Relaxed crystal structures

SrCa3N2Br2 (Pm), relaxed in r2SCAN:
{"group": "Pm", "cell": {"a": 6.513, "b": 3.758, "c": 7.336, "beta": 107.31}, "sites": [["Sr", "1a", 0, 0, 0], ["Ca", "1a", 0.4543, 0, 0.3663], ["Ca", "1b", 0.5046, 0.5, 0.0224], ["Ca", "1b", 0.9552, 0.5, 0.3658], ["N", "1a", 0.7248, 0, 0.1931], ["N", "1b", 0.2366, 0.5, 0.1953], ["Br", "1a", 0.2349, 0, 0.6843], ["Br", "1b", 0.72, 0.5, 0.6753]]}

Zn2NCl (I-42d), relaxed in r2SCAN:
{"group": "I-42d", "cell": {"a": 5.214, "c": 9.657}, "sites": [["N", "4a", 0, 0, 0], ["Cl", "4b", 0, 0, 0.5], ["Zn", "8d", 0.1278, 0.25, 0.125]]}

Mg2NCl (I-42d), relaxed in r2SCAN:
{"group": "I-42d", "cell": {"a": 5.393, "c": 9.703}, "sites": [["N", "4a", 0, 0, 0], ["Cl", "4b", 0, 0, 0.5], ["Mg", "8d", 0.1497, 0.25, 0.125]]}

Sr2ZnWN4 (I-4), relaxed in r2SCAN:
{"group": "I-4", "cell": {"a": 5.721, "c": 7.662}, "sites": [["W", "2a", 0, 0, 0], ["Zn", "2c", 0, 0.5, 0.25], ["Sr", "2b", 0, 0, 0.5], ["Sr", "2d", 0, 0.5, 0.75], ["N", "8g", 0.1612, 0.2265, 0.1296]]}

Sr2BeWN4 (I-4), relaxed in r2SCAN:
{"group": "I-4", "cell": {"a": 5.504, "c": 7.574}, "sites": [["W", "2a", 0, 0, 0], ["Be", "2c", 0, 0.5, 0.25], ["Sr", "2b", 0, 0, 0.5], ["Sr", "2d", 0, 0.5, 0.75], ["N", "8g", 0.1371, 0.2513, 0.1329]]}

Sr2GaTaN4 (I-4), relaxed in PBE:
{"group": "I-4", "cell": {"a": 5.665, "c": 8.148}, "sites": [["Ta", "2a", 0, 0, 0], ["Ga", "2c", 0, 0.5, 0.25], ["Sr", "2b", 0, 0, 0.5], ["Sr", "2d", 0, 0.5, 0.75], ["N", "8g", 0.1615, 0.2458, 0.1267]]}

LiSr2ReN4 (I-4), relaxed in PBE:
{"group": "I-4", "cell": {"a": 5.931, "c": 7.068}, "sites": [["Re", "2a", 0, 0, 0], ["Li", "2c", 0, 0.5, 0.25], ["Sr", "2b", 0, 0, 0.5], ["Sr", "2d", 0, 0.5, 0.75], ["N", "8g", 0.1564, 0.2038, 0.1442]]}

Ca2BeWN4 (I-4), relaxed in PBE:
{"group": "I-4", "cell": {"a": 5.246, "c": 7.836}, "sites": [["W", "2a", 0, 0, 0], ["Be", "2c", 0, 0.5, 0.25], ["Ca", "2b", 0, 0, 0.5], ["Ca", "2d", 0, 0.5, 0.75], ["N", "8g", 0.1608, 0.2537, 0.131]]}

BN (P-6m2), relaxed in r2SCAN:
{"group": "P-6m2", "cell": {"a": 2.501, "c": 6.866}, "sites": [["B", "1a", 0, 0, 0], ["N", "1c", "1/3", "2/3", 0], ["B", "1d", "1/3", "2/3", 0.5], ["N", "1f", "2/3", "1/3", 0.5]]}
